Relaxed crystal structures

Sr2IrGa (R3m), relaxed in r2SCAN:
{"group": "R3m", "cell": {"a": 4.307, "c": 24.669}, "sites": [["Sr", "3a", 0, 0, 0], ["Sr", "3a", 0, 0, 0.1685], ["Ir", "3a", 0, 0, 0.4174], ["Ga", "3a", 0, 0, 0.751]]}

Sr2IrGa (Amm2), relaxed in r2SCAN:
{"group": "Amm2", "cell": {"a": 4.311, "b": 4.632, "c": 11.351}, "sites": [["Sr", "2a", 0, 0, 0.357], ["Sr", "2b", 0.5, 0, 0.6409], ["Ir", "2a", 0, 0, 0.0505], ["Ga", "2b", 0.5, 0, 0.948]]}

Pt2AgGa (P4/mmm), relaxed in r2SCAN:
{"group": "P4/mmm", "cell": {"a": 2.893, "c": 7.354}, "sites": [["Pt", "2g", 0, 0, 0.2811], ["Ag", "1c", 0.5, 0.5, 0], ["Ga", "1d", 0.5, 0.5, 0.5]]}

Pt2AgGa (P4/mmm), relaxed in r2SCAN:
{"group": "P4/mmm", "cell": {"a": 4.042, "c": 3.759}, "sites": [["Pt", "2e", 0, 0.5, 0.5], ["Ag", "1a", 0, 0, 0], ["Ga", "1c", 0.5, 0.5, 0]]}

La2IrGa (P21/m), relaxed in r2SCAN:
{"group": "P2_1/m", "cell": {"a": 6.294, "b": 4.014, "c": 8.894, "beta": 110.5}, "sites": [["La", "2e", 0.1879, 0.25, 0.4063], ["La", "2e", 0.7264, 0.25, 0.9518], ["Ir", "2e", 0.1137, 0.25, 0.7913], ["Ga", "2e", 0.6548, 0.25, 0.2867]]}

Cu2HfGa (P63/mmc), relaxed in r2SCAN:
{"group": "P6_3/mmc", "cell": {"a": 4.146, "c": 7.97}, "sites": [["Cu", "4f", "1/3", "2/3", 0.591], ["Hf", "2c", "1/3", "2/3", 0.25], ["Ga", "2a", 0, 0, 0]]}

Cu2HfGa (Fm-3m), relaxed in r2SCAN:
{"group": "Fm-3m", "cell": {"a": 6.141}, "sites": [["Cu", "8c", 0.25, 0.25, 0.25], ["Hf", "4a", 0, 0, 0], ["Ga", "4b", 0.5, 0.5, 0.5]]}

Ir2AgGa (P4/mmm), relaxed in r2SCAN:
{"group": "P4/mmm", "cell": {"a": 2.974, "c": 6.71}, "sites": [["Ir", "2g", 0, 0, 0.2839], ["Ag", "1c", 0.5, 0.5, 0], ["Ga", "1d", 0.5, 0.5, 0.5]]}
